Relaxed structures from a DFT study of interstitial H near the interface of amorphous Al2O3 on amorphous SiO2

They can include metastable forms and reference structures, such as a clean host or a free molecule. Learned potentials proposed many of the starting structures, and made any amorphous part.

A periodic cell (Al52HO148Si35, charge -1), relaxed in HSE06:
236
Lattice="11 0 0 0 11 0 0 0 24.3453" pbc="T T T"
Al 5.346 1.11 0.078
O 3.5 1.186 0.126
Al 2.433 2.57 0.063
Al 2.098 8.789 0.06
O 0.79 1.959 0.246
O 3.829 9.268 0.16
Si 6.984 7.464 0.31
O 3.047 6.029 0.391
Si 8.761 5.237 0.479
Al 10.43 2.92 0.814
Al 5.878 4.822 0.756
O 1.688 10.346 0.841
Al 0.143 0.377 0.907
H 5.138 2.738 0.944
Al 9.773 7.825 1.164
O 8.013 8.366 1.241
O 9.543 1.481 1.277
O 7.556 4.426 1.272
O 5.981 6.587 1.257
Al 3.449 10.749 1.309
O 1.862 8.029 1.636
O 5.147 0.318 1.707
O 2.714 3.308 1.7
O 9.506 6.103 1.664
Al 2.453 6.439 1.958
Al 4.312 3.103 2.351
O 10.92 3.587 2.366
O 5.352 4.487 2.42
O 10.52 8.607 2.477
O 0.298 0.025 2.686
Al 8.5 1.317 2.653
Al 1.246 9.431 2.677
O 7.496 10.89 2.792
O 1.262 5.5 2.852
Al 7.402 9.136 2.855
Al 10.388 5.223 2.963
Al 5.463 6.742 3.023
O 2.992 10.227 3
O 7.08 2.366 3.082
Al 1.595 3.665 3.062
Al 7.168 4.219 3.127
O 5.887 8.404 3.134
Al 5.926 0.908 3.206
O 3.687 6.565 3.275
O 4.465 2.034 3.717
O 8.837 4.458 3.728
O 1.641 2.076 3.954
Al 0.236 1.051 4.084
O 9.485 1.457 4.1
O 6.518 5.709 4.111
O 8.464 8.48 4.079
Al 10.261 8.113 4.241
O 2.869 4.107 4.312
O 10.239 6.365 4.296
O 1.011 8.712 4.383
Al 3.838 10.411 4.526
O 5.553 10.887 4.646
Al 3.089 5.782 4.774
Al 3.156 2.389 4.998
Al 9.166 5.297 5.33
O 10.886 3.162 5.549
O 3.585 8.916 5.487
O 0.221 0.001 5.555
O 3.003 0.592 5.597
Al 9.332 2.396 5.57
Al 7.943 8.307 5.78
Al 1.901 8.421 5.832
O 4.438 5.745 5.856
Al 6.268 6.031 5.877
O 2.021 6.672 6.049
O 8.382 3.771 6.118
O 8.113 6.509 6.136
O 7.984 10.104 6.113
Al 6.513 0.116 6.173
O 6.152 7.808 6.208
O 9.896 8.441 6.165
O 6.607 1.767 6.534
Al 9.71 10.446 6.49
Al 1.625 0.2 6.604
O 3.511 3.042 6.691
O 10.372 5.501 6.681
Al 4.742 8.673 6.785
O 9.412 1.244 6.881
Al 10.976 3.931 7.072
O 6.114 4.688 7.126
Al 7.111 3.246 7.188
O 5.611 10.113 7.244
Al 4.338 4.604 7.297
O 1.738 9.532 7.297
Al 9.79 6.928 7.549
O 1.542 4.283 7.704
Al 1.821 6.007 7.74
O 1.293 1.477 7.755
O 10.17 10.476 8.227
Al 2.509 2.857 8.264
O 3.491 5.895 8.343
Al 10.52 1.321 8.373
O 10.146 3.131 8.434
O 0.456 6.968 8.439
O 4.032 8.779 8.448
O 8.787 8.131 8.52
O 8.74 5.7 8.755
O 7.359 3.311 8.989
O 4.248 3.643 8.993
Al 2.457 9.386 8.966
Al 5.733 9.612 8.962
Al 8.961 9.714 9.241
O 7.342 10.384 9.329
Al 8.983 4.063 9.376
Al 7.773 7.011 9.409
O 6.242 7.924 9.623
O 5.075 0.102 9.722
Al 5.824 3.658 9.862
O 1.934 2.742 9.961
O 2.442 10.851 9.952
Al 3.69 5.345 10.127
O 10.84 1.031 10.209
O 1.748 5.458 10.25
Al 0.68 6.88 10.212
O 1.91 8.212 10.267
O 5.61 5.295 10.412
Al 6.678 0.623 10.525
Al 1.595 1.237 10.808
O 8.295 1.214 10.939
O 9.765 4.153 10.927
O 9.524 9.865 10.861
O 5.926 2.403 11.124
O 7.798 6.742 11.141
O 4.012 6.883 11.093
Al 4.026 10.812 11.095
Si 9.654 0.41 11.226
Al 5.865 6.97 11.206
O 10.338 7.246 11.199
Al 1.53 3.955 11.313
Si 2.928 7.978 11.591
O 3.34 4.144 11.703
O 3.673 9.319 11.876
O 5.811 10.9 11.947
O 3.1 0.977 12.049
O 0.951 2.342 12.211
Si 9.067 7.065 12.156
O 7.597 3.965 12.296
Si 9.178 4.278 12.426
Si 6.442 2.936 12.625
O 10.175 0.617 12.739
O 0.929 4.904 12.679
O 2.01 7.349 12.74
O 6.013 7.739 12.785
O 9.272 5.747 13.064
O 8.572 8.217 13.176
Si 10.796 1.994 13.333
Si 3.718 4.01 13.293
O 9.75 3.188 13.438
O 5.318 3.831 13.365
Si 6.084 0.217 13.508
O 6.854 1.657 13.528
Si 1.685 5.974 13.575
Si 3.236 1.088 13.683
Si 7.066 8.378 13.812
O 3.113 2.669 14.004
O 3.118 5.308 14.055
O 6.876 9.983 14.131
O 4.641 0.478 14.184
O 2.113 0.173 14.386
O 0.769 6.446 14.793
O 0.168 1.713 14.872
O 6.969 7.696 15.277
Si 1.086 0.59 15.57
Si 0.071 6.485 16.225
O 0.266 10.355 16.161
O 9.871 5.411 16.398
O 10.448 7.953 16.494
O 1.941 1.254 16.743
Si 6.872 7.774 16.883
O 1.203 6.152 17.31
O 7.109 9.347 17.34
Si 10.744 9.32 17.291
O 5.454 7.159 17.364
O 8.224 1.11 17.518
O 7.874 6.679 17.519
Si 8.901 5.459 17.701
O 1.64 3.6 17.766
O 8.253 3.953 17.822
O 3.191 8.072 17.933
Si 1.878 2.058 18.121
O 9.469 9.908 18.063
Si 7.994 10.541 18.065
Si 1.88 5.1 18.308
O 3.46 5.481 18.318
Si 4.24 6.917 18.374
Si 8.052 2.469 18.466
O 0.787 9.016 18.468
O 3.29 1.895 18.886
O 6.526 2.265 19.004
O 9.78 5.946 18.975
Si 2.28 8.856 18.998
O 0.769 1.36 19.103
O 2.897 10.317 19.159
O 7.31 10.807 19.521
O 1.132 5.163 19.747
O 9.063 2.394 19.753
Si 3.382 0.639 19.908
O 4.687 7.093 19.933
Si 6.366 1.031 20.063
O 4.901 0.438 20.277
Si 10.672 5.636 20.295
O 2.336 8.005 20.372
Si 0.793 1.217 20.742
O 2.347 0.923 21.14
Si 9.688 3.011 21.135
O 9.712 4.6 21.079
Si 3.658 7.453 21.155
O 0.258 2.627 21.288
O 10.805 0.135 21.383
O 10.975 6.745 21.391
O 6.71 1.677 21.471
O 4.273 8.703 21.974
O 9.849 8.887 22
O 3.383 6.182 22.103
O 8.915 2.491 22.44
Si 9.86 10.409 22.505
O 8.355 10.981 22.53
Si 10.939 7.83 22.568
Si 7.697 1.446 22.711
O 1.415 8.402 22.901
O 5.432 10.82 23.221
O 2.666 3.843 23.277
Si 4.95 9.329 23.284
Si 3.511 5.205 23.411
O 5.079 4.814 23.616
O 6.197 8.341 23.624
O 7.889 6.301 23.941
O 10.402 7.346 24.005
O 10.397 10.424 24.013
O 6.929 1.781 24.072
O 9.795 4.222 24.226

A periodic cell (Al104HO296Si70, charge +1), relaxed in HSE06:
471
Lattice="11 11 0 -11 11 0 0 0 24.3453" pbc="T T T"
Al -8.816 8.839 0.037
Al 2.106 8.925 0.004
Al 2.467 2.775 0.057
Al 5.4 12.038 0.101
Al 2.502 13.885 0.104
O 0.926 1.962 0.264
Si -3.938 7.368 0.285
Si 7.057 7.466 0.281
O 3.94 8.909 0.289
O -6.992 9.022 0.297
O 0.968 13.042 0.286
O 3.06 17.19 0.328
Si -2.146 5.16 0.429
O 3.073 6.105 0.405
Si -2.145 16.249 0.421
O 4.105 13.172 0.469
Al -5.036 15.83 0.602
Al 5.973 15.788 0.623
O -8.866 10.545 0.677
O 2.197 10.598 0.68
Al -0.507 2.843 0.809
Al -0.482 13.918 0.846
Al -10.535 11.345 0.923
Al 0.522 11.411 0.891
O -3.363 4.343 1.179
O -4.956 6.5 1.245
O 6.007 6.561 1.19
Al -1.181 7.775 1.194
O -2.953 8.305 1.222
O 8.073 8.348 1.237
O -3.372 15.418 1.16
Al -1.151 18.832 1.184
O -1.329 1.384 1.282
O -1.324 12.442 1.254
O -1.438 6.04 1.629
O 1.775 8.127 1.58
Al 3.711 10.218 1.579
Al -7.333 10.327 1.562
O -6.043 11.548 1.649
O 1.841 19.106 1.622
O 2.778 3.224 1.747
O 5.139 11.24 1.722
O -1.484 17.117 1.651
O 2.607 14.575 1.767
Al 2.386 6.502 1.916
Al 2.41 17.438 1.914
O -5.561 15.101 2.099
O 5.426 15.064 2.107
Al 4.158 13.905 2.166
O -0.073 3.536 2.369
O -0.112 14.594 2.419
O -0.516 8.528 2.579
O 0.508 10.901 2.616
Al 8.553 12.246 2.614
Al -2.462 12.252 2.562
O -0.485 19.56 2.586
O -10.44 10.924 2.669
O -3.57 10.867 2.656
Al -3.605 9.112 2.815
Al 7.434 9.108 2.836
O 7.511 10.847 2.779
O 1.276 5.477 2.852
Al 5.428 6.832 2.93
Al 1.199 9.256 2.873
Al -6.894 14.411 2.867
O 1.2 16.577 2.855
Al 1.239 20.248 2.884
Al -3.877 4.114 3.02
Al -0.666 5.147 2.972
Al -5.585 6.787 2.958
O -5.189 8.463 2.971
O 5.838 8.488 2.969
O -3.86 13.306 3.047
Al -3.826 15.152 2.989
Al -0.663 16.225 2.969
Al 1.554 3.63 3.063
O 7.126 13.268 3.082
O 3.664 6.575 3.209
O 3.028 9.927 3.162
O -7.936 9.973 3.161
Al -5.089 11.957 3.218
Al 1.522 14.722 3.166
O 3.662 17.514 3.23
Al 5.938 11.875 3.258
O 4.407 12.98 3.64
O -2.228 4.407 3.676
O -2.231 15.463 3.679
O -4.652 5.598 3.944
O 1.631 13.037 3.917
O -6.479 13.054 3.862
O -4.679 16.617 3.924
O 1.659 2.08 4.039
Al 0.286 11.94 4.018
O -1.458 12.354 4.017
O 9.584 12.38 4.041
Al 0.312 0.94 4.073
O -2.615 8.416 4.071
O -2.593 19.4 4.09
O 3.022 4.103 4.155
O -0.772 6.26 4.307
Al -0.818 7.997 4.318
O -0.783 17.288 4.345
Al -0.796 19.016 4.334
O 2.746 15.106 4.424
O 0.968 8.556 4.492
O 0.986 19.58 4.513
O -5.431 10.836 4.616
Al -7.105 10.257 4.679
Al 3.849 10.317 4.67
O 5.545 10.841 4.671
Al 3.048 5.819 4.751
Al 3.037 16.78 4.795
Al 3.133 13.366 4.989
Al -7.826 13.235 5.095
Al -1.853 5.193 5.332
Al -1.861 16.203 5.339
Al -1.636 2.366 5.492
O -0.16 3.291 5.464
O -10.753 10.909 5.542
O 0.23 10.91 5.503
Al -1.642 13.358 5.468
O -0.158 14.258 5.456
O -7.434 8.784 5.602
O 3.555 8.821 5.596
O -7.996 11.48 5.647
O 2.973 11.547 5.601
O 4.39 5.708 5.814
Al -4.775 5.939 5.769
Al -3.113 8.221 5.787
Al 7.892 8.22 5.798
O 4.407 16.725 5.838
Al -4.784 16.95 5.761
O -2.988 6.396 5.972
Al 1.867 8.342 5.952
O -2.665 14.665 6.039
O -3.006 17.396 5.985
Al 1.874 19.327 5.973
O -2.645 3.676 6.069
O 1.987 6.586 6.085
O -3.034 10.041 6.096
O 7.973 10.04 6.109
O 1.987 17.593 6.136
O -4.884 7.728 6.171
O 6.097 7.736 6.156
O -1.17 8.344 6.167
Al -4.502 11.037 6.194
Al 6.507 11.04 6.216
O -1.162 19.354 6.191
Al -1.32 10.424 6.461
Al 9.686 10.412 6.488
Al 1.593 11.155 6.611
O -4.46 12.68 6.567
O 6.587 12.685 6.563
O -0.7 5.489 6.718
Al -9.398 11.123 6.659
O -7.543 14.023 6.665
O 3.514 13.978 6.683
O -0.715 16.467 6.731
O -1.557 12.22 6.785
O 9.466 12.221 6.801
Al -6.269 8.515 6.89
Al 4.729 8.555 6.876
Al -0.032 14.914 7.044
O -4.923 15.604 7.014
O 6.091 15.605 7.031
Al -0.051 3.93 7.061
Al -3.914 14.175 7.147
O -5.42 10.01 7.23
Al 7.096 14.181 7.165
Al 4.324 4.572 7.277
O 1.695 9.506 7.346
O 5.602 10.016 7.259
Al 4.331 15.557 7.277
O -9.297 9.483 7.374
Al -1.194 6.912 7.613
Al -1.187 17.898 7.632
O 1.275 1.459 7.731
O 1.519 4.245 7.698
O 1.259 12.459 7.718
O 1.536 15.232 7.69
Al 1.823 5.954 7.83
Al 1.832 16.941 7.86
O -0.874 10.465 8.193
O 10.132 10.467 8.218
Al 2.494 2.832 8.278
O 3.521 5.876 8.329
Al -0.502 12.305 8.349
Al 2.511 13.814 8.256
O 3.536 16.872 8.34
Al -0.496 1.307 8.368
O -0.888 3.106 8.4
O 0.459 6.971 8.45
O -0.893 14.102 8.383
O -2.248 8.119 8.505
O -6.992 8.749 8.52
O 3.999 8.752 8.507
O 0.451 17.949 8.473
O -2.237 19.115 8.526
O -2.289 5.697 8.745
O -2.302 16.693 8.746
O -3.666 14.302 8.945
O -6.765 14.6 8.947
Al -8.556 9.372 9.037
Al 2.436 9.385 9.013
Al -5.295 9.614 8.984
Al 5.712 9.605 9
O 7.346 14.301 8.961
O 4.249 14.611 8.973
Al -2.078 9.708 9.225
Al 8.936 9.701 9.255
O -3.687 10.395 9.302
O 7.322 10.379 9.333
Al -2.041 15.045 9.345
Al -2.038 4.052 9.361
Al -3.259 7.001 9.408
Al -3.26 17.998 9.415
O -4.777 7.922 9.615
O 6.216 7.913 9.617
O -5.951 11.114 9.712
O 5.058 11.11 9.719
Al -5.193 14.646 9.83
Al 5.819 14.646 9.847
O 1.927 13.72 9.945
O 1.917 2.729 9.958
O -8.575 10.858 9.97
O 2.428 10.86 9.96
Al 3.693 5.349 10.136
Al 3.713 16.333 10.132
O -0.168 1.027 10.197
O 1.747 5.455 10.173
Al 0.676 6.883 10.236
O -0.172 12.021 10.179
O 1.757 16.446 10.168
O 1.893 8.211 10.296
Al 0.675 17.867 10.255
O 1.895 19.198 10.306
O -5.412 16.288 10.376
O 5.612 16.29 10.39
Al -4.34 11.642 10.508
Al 6.666 11.636 10.524
O -1.502 9.865 10.835
Al -9.422 12.235 10.832
Al 1.575 12.231 10.817
O -1.235 4.159 10.9
O 9.517 9.868 10.862
O -2.715 12.223 10.901
O 8.29 12.22 10.916
O -1.236 15.155 10.885
O -3.224 6.741 11.136
O 3.995 6.874 11.112
Al -6.975 10.829 11.112
Al 4.023 10.829 11.109
O -5.095 13.407 11.1
O 5.917 13.402 11.113
O -3.232 17.733 11.142
O 4.006 17.865 11.116
Al -5.141 6.97 11.216
Al 5.849 6.966 11.214
O -0.69 7.252 11.171
Si -1.362 11.41 11.2
Si 9.645 11.415 11.221
O -0.695 18.248 11.183
Al 1.511 3.958 11.287
Al 1.525 14.947 11.278
Si 2.925 7.985 11.614
Si 2.936 18.974 11.617
O 3.319 4.157 11.678
O 3.329 15.146 11.68
O -7.311 9.317 11.86
O 3.681 9.323 11.866
O -5.2 10.923 11.937
O 5.8 10.916 11.946
Si -1.949 7.075 12.143
O -7.927 11.969 12.075
O 3.075 11.972 12.067
O 0.938 2.364 12.205
O -3.41 3.974 12.25
O 0.933 13.354 12.193
O -3.412 14.974 12.227
Si -1.956 18.062 12.152
Si -1.832 4.291 12.399
Si -1.832 15.279 12.385
O 0.905 4.955 12.608
Si -4.57 13.96 12.594
Si 6.436 13.952 12.61
O 0.913 15.949 12.596
O -0.833 11.615 12.709
O 10.172 11.631 12.73
O 1.99 7.375 12.758
O -4.986 7.765 12.778
O 5.999 7.761 12.774
O 2.001 18.368 12.76
O -1.743 5.756 13.046
O -1.743 16.738 13.045
O -2.423 8.246 13.143
O -2.438 19.227 13.156
Si -0.22 2.013 13.326
Si 3.707 4.032 13.274
Si -0.225 12.994 13.312
O -5.69 14.872 13.322
O 5.311 14.855 13.337
Si 3.709 15.019 13.277
O -1.266 3.205 13.419
O -1.272 14.187 13.401
Si -4.91 11.245 13.497
Si 6.086 11.237 13.506
O -4.15 12.69 13.503
O 6.856 12.678 13.515
Si 1.648 5.987 13.562
Si 1.657 16.976 13.556
Si -7.76 12.109 13.707
Si 3.235 12.101 13.7
Si -3.921 8.411 13.79
Si 7.06 8.398 13.794
O 3.079 5.317 14.034
O -7.88 13.694 13.997
O 3.11 13.685 13.995
O 3.085 16.307 14.034
O -4.107 10.015 14.108
O 6.882 10.002 14.118
O -6.347 11.501 14.185
O 4.647 11.499 14.187
O 2.129 11.204 14.442
O -8.861 11.22 14.465
O 0.697 6.42 14.766
O 0.14 12.715 14.85
O 0.709 17.415 14.759
O 0.16 1.747 14.863
O -3.983 7.727 15.252
O 6.979 7.705 15.25
Si -9.948 11.626 15.593
Si 1.061 11.618 15.586
O 0.269 10.349 16.142
O 0.23 21.358 16.105
Si 0.002 6.5 16.199
Si 0.034 17.505 16.199
O -1.183 5.413 16.412
O -1.145 16.415 16.415
O -0.63 7.969 16.451
O -0.605 18.97 16.451
Si -4.117 7.833 16.849
Si 6.864 7.808 16.849
O -9.205 12.272 16.849
O 1.831 12.309 16.799
Si -0.287 20.335 17.241
O 1.161 6.224 17.277
O 5.429 7.228 17.313
O -5.576 7.301 17.291
Si -0.276 9.319 17.258
O -3.864 9.404 17.302
O 7.099 9.384 17.292
O 1.201 17.25 17.272
O -3.186 6.699 17.528
O -3.162 17.705 17.513
O -2.798 12.169 17.573
O 8.16 12.156 17.575
Si -2.151 5.488 17.716
O 1.768 14.717 17.716
Si -2.116 16.508 17.714
O 1.671 3.688 17.757
O -2.799 3.984 17.91
O -2.754 15.002 17.912
O -7.766 8.326 17.955
O 3.24 8.258 17.966
O 9.459 9.955 18.023
Si 7.976 10.557 18.046
O -1.512 9.964 18.052
Si -2.99 10.576 18.059
Si 1.904 13.179 18.13
Si 1.871 2.158 18.167
Si 1.867 5.2 18.278
O 3.431 5.619 18.287
Si 4.237 7.036 18.347
Si -6.753 7.116 18.342
Si 1.912 16.222 18.269
O 3.462 16.688 18.315
O 0.754 8.959 18.433
O 0.755 20.042 18.425
Si -2.938 13.511 18.541
Si 8.034 13.494 18.554
O 3.338 12.928 18.834
O -7.668 12.954 18.837
O -1.212 17.068 18.945
O -1.246 6.019 18.958
Si 2.23 8.929 19.021
Si -8.776 8.975 19.023
O 0.796 12.641 19.211
O -4.428 13.287 19.177
O 6.567 13.261 19.231
O 0.82 1.59 19.292
O 2.659 10.434 19.312
O -8.324 10.464 19.381
O 7.317 10.736 19.526
O -3.666 10.774 19.534
O 1.129 5.253 19.727
O 1.141 16.232 19.701
O -1.888 2.418 19.792
O -1.9 13.42 19.809
O 4.709 7.157 19.91
O -6.268 7.282 19.897
Si 3.364 11.731 19.922
Si -7.606 11.771 19.933
Si 6.369 11.913 20.127
Si -4.599 11.969 20.118
O -6.1 11.428 20.246
O 4.872 11.366 20.213
Si -0.306 16.736 20.241
Si -0.332 5.735 20.258
O 2.33 8.025 20.363
O 2.319 19.05 20.35
Si 0.853 12.391 20.828
Si 0.889 1.366 20.908
O -1.269 15.71 21.021
O -1.244 4.684 21.064
Si -7.335 7.538 21.1
Si 3.659 7.474 21.113
Si -1.384 3.113 21.176
O 2.435 12.197 21.193
O -8.491 12.271 21.245
Si -1.358 14.139 21.167
O -0.071 6.867 21.345
O 0.008 11.154 21.419
O -0.002 17.827 21.358
O 0.152 13.665 21.515
O 0.105 2.598 21.572
O -10.822 11.081 21.557
O 6.674 12.265 21.646
O -4.295 12.397 21.618
O 4.278 8.675 22.003
O -6.774 8.754 22.023
O 3.438 17.25 22.021
O 3.395 6.213 22.07
O -1.14 9.006 22.114
O -1.097 19.958 22.099
O -2.414 2.815 22.379
O -2.332 13.836 22.412
Si -0.055 7.885 22.573
Si 10.138 10.445 22.64
Si -0.903 10.512 22.603
Si -0.017 18.841 22.586
O 8.761 11.25 22.756
O -2.304 11.266 22.838
Si 7.756 12.499 22.788
Si -3.24 12.571 22.801
O 1.447 8.417 22.881
H -7.367 12.565 22.87
O 1.468 19.396 22.918
O 2.556 15.053 23.223
O 2.427 4.062 23.295
Si -5.974 9.164 23.331
Si 4.934 9.221 23.337
O -5.491 10.653 23.344
O 5.076 10.789 23.337
Si 3.453 5.29 23.398
Si 3.512 16.335 23.355
O -4.72 8.172 23.529
O 6.322 8.425 23.609
O -6.022 15.726 23.587
O 5.052 15.838 23.563
O -7.169 12.753 23.808
O -3.041 6.215 23.903
O -3.073 17.293 23.888
O -0.562 7.359 24.013
O -0.555 18.311 24.015
O -0.194 10.391 24.052
O -4.093 12.869 24.149
O -0.3 21.279 24.15
O -1.082 4.156 24.207
O 6.966 12.703 24.18
O -1.071 15.233 24.235
Al -5.587 12.038 24.321
